Relaxed crystal structures

HgMoTe2 (R3m), relaxed in r2SCAN:
{"group": "R3m", "cell": {"a": 3.549, "c": 32.103}, "sites": [["Hg", "3a", 0, 0, 0], ["Mo", "3a", 0, 0, 0.1591], ["Te", "3a", 0, 0, 0.7698], ["Te", "3a", 0, 0, 0.8817]]}

Cs2Mo9Te10 (R-3), relaxed in r2SCAN:
{"group": "R-3", "cell": {"a": 10.443, "c": 39.482}, "sites": [["Cs", "6c", 0, 0, 0.0742], ["Cs", "6c", 0, 0, 0.1986], ["Mo", "18f", 0.0131, 0.1537, 0.5874], ["Mo", "18f", 0.0161, 0.152, 0.3543], ["Mo", "18f", 0.0162, 0.1529, 0.4703], ["Te", "6c", 0, 0, 0.297], ["Te", "18f", 0.0037, 0.3741, 0.1953], ["Te", "18f", 0.0066, 0.3718, 0.3099], ["Te", "18f", 0.0104, 0.3739, 0.0786]]}

Cs3Mo15Te17 (P63/m), relaxed in r2SCAN:
{"group": "P6_3/m", "cell": {"a": 10.409, "c": 21.739}, "sites": [["Cs", "2c", "1/3", "2/3", 0.25], ["Cs", "4e", 0, 0, 0.1378], ["Mo", "6h", 0.5298, 0.181, 0.25], ["Mo", "12i", 0.1797, 0.6496, 0.5386], ["Mo", "12i", 0.1921, 0.5123, 0.6434], ["Te", "4f", "1/3", "2/3", 0.0658], ["Te", "6h", 0.3362, 0.2976, 0.25], ["Te", "12i", 0.009, 0.6356, 0.6434], ["Te", "12i", 0.0376, 0.3386, 0.543]]}

NiMo6Te8 (P1), relaxed in r2SCAN:
{"group": "P1", "cell": {"a": 7.161, "b": 7.171, "c": 7.247, "alpha": 90.98, "beta": 95.12, "gamma": 89.98}, "sites": [["Ni", "1a", 0, 0, 0], ["Mo", "1a", 0.4273, 0.4973, 0.0393], ["Mo", "1a", 0.5906, 0.6224, 0.7451], ["Mo", "1a", 0.636, 0.8321, 0.0735], ["Mo", "1a", 0.7239, 0.3222, 0.9189], ["Mo", "1a", 0.7665, 0.5152, 0.2391], ["Mo", "1a", 0.9298, 0.6439, 0.9527], ["Te", "1a", 0.0774, 0.3253, 0.1291], ["Te", "1a", 0.2816, 0.8263, 0.8748], ["Te", "1a", 0.3817, 0.3061, 0.7107], ["Te", "1a", 0.4484, 0.6976, 0.3649], ["Te", "1a", 0.5653, 0.1919, 0.2339], ["Te", "1a", 0.7606, 0.9643, 0.7418], ["Te", "1a", 0.906, 0.4521, 0.6227], ["Te", "1a", 0.9656, 0.8467, 0.2985]]}

BaNbMo2Te3 (P21/m), relaxed in r2SCAN:
{"group": "P2_1/m", "cell": {"a": 9.714, "b": 4.69, "c": 9.643, "beta": 119.85}, "sites": [["Ba", "2e", 0.333, 0.25, 0.6693], ["Nb", "2e", 0.0309, 0.25, 0.1705], ["Mo", "2e", 0.8277, 0.25, 0.8611], ["Mo", "2e", 0.1421, 0.25, 0.9705], ["Te", "2e", 0.3742, 0.25, 0.3046], ["Te", "2e", 0.6913, 0.25, 0.0635], ["Te", "2e", 0.9318, 0.25, 0.6284]]}
